Relaxed surfaces of MnO2 (I4/m)

Miller indices refer to the conventional cell with roughly a = 9.7 Å, c = 2.9 Å. A slab's termination, or an adsorbate's site, needn't be the most stable one. Unless it was free, the lattice is the bulk crystal's, which may come from another functional.

A (310) slab (16 Mn and 32 O atoms, net moment 1.5 μB), relaxed in r2SCAN+U:
48
Lattice="2.8628 0 0 1.4314 15.3634 0 0 0 26.8488" pbc="T T F"
O 2.863 0.935 7.272
O 2.863 4.619 7.903
O 1.431 9.299 8.093
Mn 1.431 5.819 8.325
Mn 1.431 0.777 8.382
O 2.863 7.018 8.376
O 1.431 2.513 8.976
Mn 2.863 8.814 9.129
O 2.863 0.14 9.493
Mn 2.863 3.603 9.532
O 1.431 4.778 9.969
O 2.863 10.374 10.199
O 1.431 8.323 10.344
O 2.863 13.674 10.914
O 2.863 2.877 11.247
Mn 1.431 14.873 11.254
Mn 1.431 9.907 11.372
O 1.431 0.642 11.742
O 1.431 11.645 12.131
Mn 1.431 2.391 12.378
O 2.863 9.363 12.465
Mn 2.863 12.767 12.607
O 1.431 13.973 12.947
O 1.431 4.088 13.273
O 2.863 2.058 13.575
O 1.431 7.536 13.902
Mn 2.863 8.742 14.242
O 2.863 12.146 14.383
Mn 2.863 3.755 14.471
O 1.431 9.864 14.718
O 2.863 5.504 15.107
Mn 1.431 11.601 15.476
O 1.431 3.268 15.602
Mn 1.431 6.636 15.595
O 2.863 7.835 15.935
O 1.431 13.186 16.505
O 2.863 11.135 16.65
O 2.863 1.368 16.88
Mn 1.431 2.543 17.317
O 1.431 6.005 17.356
Mn 2.863 12.695 17.72
O 2.863 3.632 17.873
Mn 2.863 0.326 18.523
Mn 2.863 5.369 18.467
O 2.863 14.491 18.472
O 1.431 12.21 18.756
O 1.431 1.527 18.946
O 1.431 5.21 19.577

A (130) slab (16 Mn and 32 O atoms, net moment 1.5 μB), relaxed in r2SCAN+U:
48
Lattice="2.8628 0 0 1.4314 15.3634 0 0 0 26.7839" pbc="T T F"
O 2.863 0.218 6.991
O 2.863 6.729 7.935
O 1.431 2.338 8.009
Mn 1.431 0.45 8.11
Mn 1.431 5.746 8.483
O 2.863 13.924 8.562
O 2.863 4.49 8.674
Mn 2.863 2.694 9.213
Mn 1.431 12.924 9.218
O 2.863 0.801 9.376
O 2.863 11.705 9.59
O 1.431 6.267 10.234
O 1.431 2.962 10.424
O 2.863 8.416 11.128
O 1.431 13.077 11.149
Mn 2.863 6.52 11.426
Mn 2.863 11.865 11.496
O 1.431 10.666 11.714
O 2.863 4.723 11.944
Mn 1.431 3.514 12.214
Mn 1.431 8.866 12.286
O 1.431 6.974 12.587
O 2.863 2.353 12.665
O 2.863 12.33 13.317
O 2.863 9.179 13.467
O 1.431 3.792 14.118
O 1.431 14.534 14.197
Mn 1.431 12.643 14.497
Mn 2.863 2.632 14.57
O 1.431 1.422 14.84
O 1.431 10.842 15.07
Mn 2.863 9.644 15.288
Mn 2.863 14.989 15.358
O 1.431 8.431 15.635
O 2.863 13.093 15.656
O 2.863 3.183 16.36
O 1.431 15.242 16.55
O 2.863 9.804 17.193
O 1.431 5.345 17.408
Mn 1.431 3.452 17.571
Mn 1.431 8.584 17.566
O 1.431 1.655 18.11
O 2.863 7.585 18.222
Mn 2.863 0.4 18.301
Mn 2.863 5.695 18.674
O 2.863 3.807 18.775
O 2.863 14.78 18.849
O 1.431 5.927 19.793

A (210) slab (20 Mn and 40 O atoms, net moment 1.9 μB), relaxed in r2SCAN+U:
60
Lattice="2.8628 0 0 0 21.7271 0 0 0 27.3045" pbc="T T F"
O 0 2.022 7.261
Mn 1.431 1.715 8.336
O 0 5.584 8.415
Mn 1.431 6.721 8.994
O 1.431 3.343 9.169
O 0 7.903 9.216
O 0 0.919 9.348
O 1.431 10.198 9.272
O 1.431 17.256 9.386
Mn 0 4.351 9.877
Mn 0 9.561 10.22
O 1.431 5.434 10.487
Mn 0 16.898 10.454
O 1.431 20.63 10.493
Mn 0 0.05 10.989
O 1.431 8.904 11.356
O 1.431 16.064 11.416
O 0 18.456 11.392
O 0 3.368 11.469
O 0 10.953 11.511
O 1.431 1.087 11.644
Mn 1.431 19.503 12.046
Mn 1.431 2.738 12.52
O 0 20.629 12.549
Mn 1.431 10.329 12.599
O 0 14.093 12.623
Mn 1.431 15.247 13.104
O 1.431 4.286 13.645
O 0 9.623 13.61
O 1.431 11.927 13.602
O 0 2.233 13.659
O 0 16.319 13.702
O 1.431 18.623 13.694
Mn 0 12.998 14.2
O 1.431 14.153 14.682
Mn 0 17.917 14.705
Mn 0 3.78 14.785
O 1.431 7.616 14.756
Mn 0 8.742 15.258
O 0 5.431 15.66
O 1.431 3.15 15.835
O 1.431 17.292 15.794
O 1.431 9.789 15.912
O 0 12.181 15.888
O 0 19.341 15.948
Mn 1.431 6.468 16.315
O 0 1.084 16.818
O 0 7.615 16.811
Mn 1.431 11.347 16.851
Mn 1.431 18.684 17.084
Mn 1.431 2.168 17.428
O 0 10.989 17.918
O 1.431 5.599 17.957
O 0 18.047 18.033
O 0 3.175 18.136
O 1.431 20.342 18.088
Mn 0 21.524 18.311
O 1.431 0.934 18.889
Mn 0 4.803 18.968
O 1.431 4.496 20.043
